Relaxed point defects in Al4MgAs4Te (Pca21)

Each is one defect in a periodic cell, named by the atoms that it adds and removes. Nearby atoms may have rearranged, and its site needn't be the most stable one. Unless it was free, the lattice is the bulk crystal's, which may come from another functional.

Si in place of one As atom (Al32As31Mg8SiTe8, charge +1), relaxed in r2SCAN+rVV10:
80
Lattice="-7.0083 0 6.6439 -7.0083 0 -6.6439 0 -21.0054 0" pbc="T T T"
Si -6.263 -17.613 -4.303
As -6.315 -14.838 -4.246
As -6.415 -4.887 -4.191
As -6.415 -0.811 -4.188
Te -6.756 -9.176 -4.006
Mg -7.408 -12.017 -3.819
Mg -4.059 -9.137 -3.476
Al -7.64 -19.801 -3.316
Al -4.044 -17.991 -3.311
Al -7.734 -6.766 -3.269
Al -4.096 -4.936 -3.347
Al -7.608 -2.872 -3.344
Al -4.093 -0.957 -3.347
Al -4.148 -14.317 -3.21
Al -7.965 -16.239 -3.095
Te -7.261 -11.869 -0.979
As -7.606 -19.975 -0.861
As -11.109 -18.031 -0.89
As -11.048 -14.072 -0.851
As -11.099 -4.959 -0.869
As -4.088 -4.962 -0.871
As -7.591 -2.949 -0.867
As -11.098 -0.982 -0.867
As -4.093 -0.987 -0.869
As -4.094 -18.037 -0.846
As -4.065 -14.083 -0.812
As -7.543 -6.93 -0.849
As -7.628 -16.041 -0.726
Te -10.789 -9.21 -0.712
Te -3.793 -9.206 -0.715
Mg -9.936 -11.843 -0.191
Mg -6.522 -9.212 -0.195
Al -13.438 -17.998 -0.084
Mg -3.061 -11.831 -0.103
Mg -13.468 -9.11 -0.096
Al -9.933 -19.999 -0.023
Al -2.907 -20.016 -0.029
Al -6.396 -18.043 0.01
Al -9.958 -16.068 0.016
Al -2.917 -16.065 -0.026
Al -13.281 -14.345 -0.019
Al -9.791 -6.821 0.039
Al -2.785 -6.824 0.042
Al -13.412 -4.936 -0.027
Al -6.4 -4.943 -0.024
Al -9.912 -2.968 -0.026
Al -2.901 -2.97 -0.03
Al -13.416 -0.953 -0.027
Al -6.406 -0.974 -0.032
Al -6.321 -14.106 0.053
As -2.907 -19.968 2.445
As -3.069 -16.018 2.442
As -6.405 -0.974 2.449
As -9.923 -19.988 2.452
As -6.431 -18.05 2.462
As -9.808 -16.063 2.466
As -6.503 -13.949 2.479
As -9.964 -6.927 2.462
As -2.964 -6.92 2.464
As -6.417 -4.967 2.454
As -9.923 -2.945 2.454
As -2.911 -2.945 2.45
Te -10.38 -11.88 2.588
Te -3.152 -11.825 2.648
Te -6.758 -9.295 2.606
Al -7.533 -16.017 3.242
Mg -4.023 -9.164 3.164
Al -7.618 -20.017 3.298
Al -4.157 -18.049 3.292
Al -4.102 -4.936 3.299
Al -7.598 -2.964 3.298
Al -4.085 -0.97 3.302
Al -4.272 -14.108 3.378
Mg -7.681 -11.847 3.377
Al -7.714 -6.853 3.354
As -7.659 -16.065 5.683
As -7.609 -19.999 5.769
As -7.55 -6.924 5.781
As -7.586 -2.945 5.783
Te -7.288 -11.883 6.206

Si in place of one As atom (Al64As63Mg16SiTe16, charge -1), relaxed in r2SCAN+rVV10:
160
Lattice="14.0166 0 0 7.0083 0 -13.2879 0 21.0054 0" pbc="T T T"
Al 7.715 6.832 -13.247
Al 14.725 6.831 -13.246
Al 11.22 14.18 -13.243
Al 18.232 14.175 -13.245
Al 7.6 20.018 -13.249
As 11.124 0.993 -10.826
As 18.118 1.013 -10.825
As 7.591 2.979 -10.824
As 14.611 2.98 -10.827
As 11.103 4.97 -10.831
As 18.125 4.977 -10.831
As 7.559 6.944 -10.825
As 14.567 6.932 -10.823
As 11.058 14.073 -10.822
As 18.08 14.067 -10.822
As 7.6 16.022 -10.832
As 14.618 16.024 -10.831
As 11.121 18.041 -10.826
As 18.114 18.02 -10.825
Si 7.606 20.003 -10.828
As 14.618 20.006 -10.825
Te 10.808 9.202 -10.683
Te 17.81 9.201 -10.685
Te 7.298 11.791 -10.682
Te 14.308 11.802 -10.683
Mg 6.498 9.163 -10.117
Mg 13.511 9.162 -10.121
Mg 10.002 11.846 -10.121
Mg 17.013 11.846 -10.121
Al 6.45 0.936 -10.001
Al 13.431 0.99 -9.994
Al 9.915 2.966 -9.999
Al 16.933 2.981 -9.994
Al 6.425 4.957 -9.989
Al 13.415 4.955 -9.99
Al 16.93 16.05 -9.994
Al 9.914 16.066 -9.999
Al 13.428 18.018 -9.994
Al 6.447 18.067 -10.001
Al 9.872 20.019 -10.004
Al 16.949 20.019 -10.001
Al 9.802 6.833 -9.926
Al 16.812 6.831 -9.927
Al 6.31 14.172 -9.926
Al 13.3 14.174 -9.928
As 6.411 1.006 -7.502
As 13.425 1 -7.51
As 9.919 2.967 -7.51
As 16.93 2.974 -7.511
As 6.413 4.971 -7.509
As 13.417 4.97 -7.513
As 9.96 6.931 -7.502
As 16.967 6.93 -7.503
As 6.457 14.071 -7.5
As 13.462 14.073 -7.505
As 9.913 16.039 -7.516
As 16.925 16.033 -7.516
As 6.415 18.025 -7.5
As 13.429 18.031 -7.509
As 9.926 20.006 -7.504
As 16.933 20.007 -7.513
Te 6.71 9.198 -7.354
Te 13.72 9.197 -7.358
Te 10.218 11.806 -7.358
Te 17.224 11.806 -7.358
Mg 4.005 9.162 -6.801
Mg 11.015 9.162 -6.802
Mg 7.512 11.844 -6.799
Mg 14.519 11.845 -6.802
Al 4.099 0.988 -6.666
Al 11.097 0.978 -6.666
Al 7.596 2.973 -6.661
Al 14.61 2.98 -6.667
Al 11.102 4.948 -6.668
Al 4.099 4.952 -6.664
Al 14.613 16.049 -6.668
Al 7.599 16.055 -6.662
Al 4.103 18.021 -6.666
Al 11.101 18.031 -6.666
Al 7.596 20.018 -6.675
Al 14.61 20.018 -6.671
Al 7.716 6.83 -6.601
Al 14.724 6.829 -6.602
Al 4.215 14.177 -6.601
Al 11.218 14.181 -6.605
As 4.097 1 -4.188
As 11.112 1.001 -4.189
As 7.604 2.973 -4.179
As 14.609 2.97 -4.19
As 4.102 4.967 -4.186
As 11.112 4.97 -4.19
As 7.562 6.932 -4.177
As 14.569 6.931 -4.178
As 4.057 14.077 -4.177
As 11.067 14.075 -4.181
As 7.61 16.031 -4.183
As 14.616 16.034 -4.194
As 4.093 18.034 -4.187
As 11.109 18.033 -4.188
As 7.609 20.006 -4.185
As 14.614 20.006 -4.194
Te 3.796 9.201 -4.04
Te 10.804 9.201 -4.042
Te 7.302 11.803 -4.039
Te 14.309 11.804 -4.042
Mg 6.502 9.162 -3.476
Mg 13.51 9.162 -3.478
Mg 2.997 11.848 -3.475
Mg 10.007 11.847 -3.475
Al 6.421 0.983 -3.346
Al 13.429 0.986 -3.34
Al 2.911 2.976 -3.336
Al 9.926 2.978 -3.338
Al 6.416 4.953 -3.339
Al 13.425 4.951 -3.34
Al 2.797 6.831 -3.28
Al 9.807 6.831 -3.281
Al 6.301 14.175 -3.277
Al 13.309 14.177 -3.279
Al 2.909 16.056 -3.336
Al 9.923 16.054 -3.338
Al 6.418 18.026 -3.345
Al 13.426 18.022 -3.339
Al 2.919 20.019 -3.339
Al 9.93 20.019 -3.342
As 6.419 0.997 -0.866
As 13.425 0.992 -0.877
As 2.913 2.966 -0.857
As 9.923 2.971 -0.86
As 6.411 4.969 -0.864
As 13.422 4.968 -0.865
As 2.953 6.931 -0.858
As 9.961 6.931 -0.858
As 6.456 14.074 -0.855
As 13.467 14.074 -0.858
As 2.907 16.041 -0.862
As 9.918 16.035 -0.865
As 6.424 18.034 -0.865
As 13.429 18.04 -0.877
As 2.91 20.007 -0.878
As 9.924 20.007 -0.862
Te 6.712 9.198 -0.715
Te 13.719 9.2 -0.719
Te 3.209 11.807 -0.714
Te 10.216 11.805 -0.715
Mg 4.007 9.163 -0.156
Mg 11.016 9.163 -0.158
Mg 0.503 11.845 -0.153
Mg 7.513 11.845 -0.156
Al 4.093 0.973 -0.015
Al 11.112 0.986 -0.014
Al 0.584 2.967 -0.012
Al 7.601 2.977 -0.018
Al 4.095 4.949 -0.018
Al 11.108 4.953 -0.019
Al 0.587 16.062 -0.015
Al 7.605 16.051 -0.018
Al 4.097 18.037 -0.014
Al 11.116 18.024 -0.014
Al 7.603 20.018 -0.017

Si in place of one As atom (Al64As63Mg16SiTe16, atomic moments summing to 0.5 μB), relaxed in r2SCAN+rVV10:
160
Lattice="14.0166 0 0 7.0083 0 -13.2879 0 21.0054 0" pbc="T T T"
Al 7.723 6.832 -13.248
Al 14.728 6.838 -13.245
Al 11.214 14.186 -13.244
Al 18.224 14.184 -13.248
Si 7.641 20.01 -10.857
As 11.13 1.005 -10.829
As 18.098 1.003 -10.831
As 7.601 2.925 -10.828
As 14.609 2.983 -10.827
As 11.106 4.97 -10.831
As 18.123 4.972 -10.83
As 7.564 6.911 -10.822
As 14.569 6.94 -10.822
As 11.037 14.095 -10.822
As 18.066 14.087 -10.825
As 14.599 16.038 -10.833
As 7.587 16.109 -10.831
As 18.079 18.035 -10.831
As 11.11 18.055 -10.828
As 14.599 20.016 -10.828
Te 10.793 9.211 -10.682
Te 17.812 9.21 -10.682
Te 7.281 11.831 -10.682
Te 14.293 11.82 -10.687
Mg 6.504 9.162 -10.128
Mg 13.505 9.171 -10.12
Mg 9.988 11.86 -10.12
Mg 17.004 11.855 -10.121
Al 13.433 1.001 -9.985
Al 9.927 2.972 -9.984
Al 16.923 2.992 -9.984
Al 6.414 4.934 -9.979
Al 13.421 4.964 -9.985
Al 9.904 16.088 -9.989
Al 16.906 16.053 -9.986
Al 13.419 18.032 -9.988
Al 6.364 18.107 -9.957
Al 9.901 20.043 -9.978
Al 16.911 20.024 -9.99
Al 6.382 0.944 -9.95
Al 9.809 6.838 -9.92
Al 16.815 6.84 -9.923
Al 6.291 14.216 -9.925
Al 13.284 14.186 -9.926
As 6.406 1.004 -7.484
As 13.424 1.008 -7.506
As 9.926 2.975 -7.502
As 16.933 2.978 -7.508
As 6.415 4.968 -7.507
As 13.423 4.977 -7.511
As 9.966 6.938 -7.498
As 16.973 6.934 -7.501
As 6.451 14.089 -7.505
As 13.456 14.083 -7.505
As 16.917 16.045 -7.513
As 9.91 16.052 -7.512
As 6.402 18.041 -7.483
As 13.424 18.041 -7.508
As 9.93 20.019 -7.491
As 16.922 20.014 -7.51
Te 6.715 9.202 -7.366
Te 13.723 9.205 -7.357
Te 10.214 11.818 -7.358
Te 17.222 11.818 -7.359
Mg 4.009 9.171 -6.803
Mg 11.017 9.174 -6.798
Mg 7.508 11.854 -6.809
Mg 14.516 11.854 -6.801
Al 4.085 0.99 -6.656
Al 11.103 0.99 -6.655
Al 7.608 2.983 -6.654
Al 14.61 2.987 -6.665
Al 4.1 4.958 -6.658
Al 11.109 4.96 -6.662
Al 7.6 16.06 -6.658
Al 14.605 16.057 -6.665
Al 4.085 18.031 -6.653
Al 11.102 18.036 -6.662
Al 7.607 20.02 -6.656
Al 14.601 20.025 -6.666
Al 7.72 6.839 -6.603
Al 14.727 6.839 -6.599
Al 4.207 14.185 -6.6
Al 11.213 14.187 -6.602
As 4.095 1.005 -4.184
As 11.107 1.006 -4.182
As 7.605 2.975 -4.177
As 14.61 2.976 -4.188
As 4.101 4.972 -4.183
As 11.111 4.975 -4.186
As 7.561 6.936 -4.18
As 14.567 6.935 -4.175
As 4.049 14.085 -4.177
As 11.059 14.084 -4.178
As 7.601 16.042 -4.184
As 14.607 16.042 -4.192
As 4.088 18.039 -4.181
As 11.1 18.04 -4.187
As 7.604 20.012 -4.178
As 14.61 20.013 -4.192
Te 3.794 9.209 -4.042
Te 10.802 9.21 -4.037
Te 7.293 11.814 -4.048
Te 14.3 11.814 -4.04
Mg 6.5 9.168 -3.476
Mg 13.509 9.168 -3.471
Mg 2.99 11.853 -3.475
Mg 9.998 11.854 -3.476
Al 6.418 0.991 -3.342
Al 13.427 0.993 -3.348
Al 2.91 2.985 -3.336
Al 9.927 2.986 -3.335
Al 6.416 4.96 -3.34
Al 13.424 4.957 -3.34
Al 2.797 6.841 -3.28
Al 9.806 6.84 -3.28
Al 6.294 14.18 -3.28
Al 13.303 14.183 -3.276
Al 2.9 16.059 -3.338
Al 9.915 16.06 -3.341
Al 6.41 18.032 -3.34
Al 13.418 18.03 -3.348
Al 2.916 20.026 -3.345
Al 9.926 20.025 -3.341
As 6.418 1.004 -0.865
As 13.417 1.001 -0.883
As 2.917 2.973 -0.857
As 9.923 2.975 -0.857
As 6.416 4.973 -0.865
As 13.423 4.967 -0.863
As 2.958 6.936 -0.858
As 9.965 6.934 -0.857
As 6.45 14.083 -0.857
As 13.464 14.087 -0.852
As 2.902 16.049 -0.864
As 9.909 16.045 -0.868
As 6.416 18.042 -0.862
As 13.416 18.048 -0.883
As 2.916 20.017 -0.885
As 9.915 20.015 -0.863
Te 6.715 9.204 -0.713
Te 13.722 9.201 -0.706
Te 3.206 11.817 -0.712
Te 10.214 11.816 -0.713
Mg 4.008 9.172 -0.156
Mg 11.015 9.17 -0.156
Mg 0.501 11.852 -0.153
Mg 7.508 11.852 -0.158
Al 4.096 0.983 -0.019
Al 11.107 0.987 -0.022
Al 0.591 2.967 -0.024
Al 7.601 2.983 -0.018
Al 4.101 4.959 -0.02
Al 11.109 4.956 -0.018
Al 0.586 16.077 -0.021
Al 7.597 16.058 -0.019
Al 4.091 18.042 -0.018
Al 11.103 18.033 -0.022
Al 0.599 20.025 -0.002
Al 7.594 20.024 -0.019
